Relaxed structures from a DFT study of a free-standing (001) film of 6 cation layers cut from monoclinic (P21/c) HfO2; with 1 HF taken up on each face per 26 Å² cell

They can include metastable forms, forms that only their symmetry keeps from distorting, and reference structures, such as a clean host or a free molecule. Many lattices were held, and may come from another functional. Learned potentials proposed many of the starting structures, and made any amorphous part.

A film (2 F, 2 H, 12 Hf and 24 O atoms), relaxed in r2SCAN+rVV10:
40
Lattice="5.0868 0 0 0 5.1829 0 0 0 29.5" pbc="T T F"
F 3.857 3.852 6.989
O 4.409 1.286 7.191
H 0.586 5.054 7.166
O 1.205 4.415 7.584
Hf 3.03 0.243 8.109
Hf 0.017 2.766 8.354
O 1.78 1.776 8.637
O 3.586 3.957 9.458
O 4.059 1.293 9.717
O 0.795 3.479 10.291
Hf 2.483 2.406 10.621
Hf 4.717 4.963 11.07
O 1.347 0.87 11.317
O 3.137 3.846 12.04
O 3.638 1.339 12.275
O 0.364 4.317 12.949
Hf 2.084 0.226 13.231
Hf 4.273 2.808 13.665
O 0.91 1.734 13.935
O 2.711 3.933 14.635
O 3.21 1.258 14.865
O 5.01 3.457 15.565
Hf 1.648 2.383 15.835
Hf 3.837 4.965 16.27
O 0.47 0.874 16.551
O 2.283 3.852 17.225
O 2.783 1.345 17.46
O 4.574 4.321 18.184
Hf 1.204 0.228 18.43
Hf 3.437 2.786 18.879
O 0.039 1.712 19.209
O 1.862 3.898 19.784
O 2.335 1.235 20.042
O 4.14 3.415 20.863
Hf 0.816 2.426 21.146
Hf 2.891 4.948 21.391
O 4.716 0.776 21.916
H 0.248 0.137 22.333
O 1.511 3.906 22.309
F 2.064 1.34 22.511

A film (2 F, 2 H, 12 Hf and 24 O atoms), relaxed in r2SCAN+rVV10:
40
Lattice="5.0868 0 0 0 5.1829 0 0 0 29.6" pbc="T T F"
F 3.847 3.88 7.015
O 4.399 1.314 7.217
H 0.576 5.083 7.194
O 1.194 4.443 7.613
Hf 3.02 0.271 8.135
Hf 0.007 2.793 8.381
O 1.772 1.805 8.662
O 3.575 3.984 9.485
O 4.05 1.32 9.742
O 0.783 3.503 10.321
Hf 2.474 2.433 10.647
Hf 4.707 4.992 11.096
O 1.34 0.894 11.339
O 3.128 3.874 12.066
O 3.629 1.368 12.298
O 0.351 4.352 12.98
Hf 2.075 0.254 13.255
Hf 4.264 2.836 13.691
O 0.907 1.77 13.953
O 2.702 3.962 14.662
O 3.203 1.285 14.885
O 4.995 3.473 15.599
Hf 1.639 2.408 15.857
Hf 3.833 4.998 16.292
O 0.475 0.883 16.558
O 2.273 3.88 17.252
O 2.778 1.377 17.479
O 4.557 4.37 18.216
Hf 1.207 0.24 18.452
Hf 3.411 2.834 18.899
O 0.05 1.767 19.195
O 1.875 3.953 19.826
O 2.339 1.271 20.048
O 4.135 3.437 20.885
Hf 0.734 2.317 21.145
Hf 2.998 5.046 21.387
O 4.709 0.805 21.8
O 1.496 3.924 22.415
F 2.075 1.355 22.536
H 0.813 4.605 22.585

A film (2 F, 2 H, 12 Hf and 24 O atoms), relaxed in r2SCAN+rVV10:
40
Lattice="5.0868 0 0 0 5.1829 0 0 0 29.6" pbc="T T F"
H 0.013 0.612 6.995
F 3.841 3.86 7.049
O 4.418 1.293 7.167
O 1.205 4.41 7.79
Hf 2.918 0.168 8.197
Hf 0.094 2.895 8.441
O 1.782 1.779 8.697
O 3.576 3.942 9.535
O 4.041 1.26 9.755
O 0.774 3.439 10.395
Hf 2.506 2.38 10.683
Hf 4.71 4.974 11.13
O 1.365 0.835 11.358
O 3.138 3.836 12.103
O 3.645 1.336 12.325
O 0.347 4.343 13.033
Hf 2.086 0.214 13.287
Hf 4.278 2.805 13.722
O 0.931 1.754 13.967
O 2.713 3.929 14.696
O 3.219 1.248 14.909
O 5.001 3.424 15.638
Hf 1.654 2.373 15.883
Hf 3.847 4.964 16.318
O 0.499 0.835 16.572
O 2.288 3.842 17.28
O 2.795 1.342 17.501
O 4.567 4.345 18.247
Hf 1.223 0.204 18.475
Hf 3.428 2.798 18.922
O 0.073 1.74 19.208
O 1.892 3.918 19.85
O 2.358 1.235 20.069
O 4.151 3.397 20.909
Hf 0.753 2.283 21.163
Hf 3.016 5.009 21.408
O 4.73 0.765 21.811
O 1.514 3.886 22.439
F 2.094 1.318 22.556
H 0.831 4.567 22.605
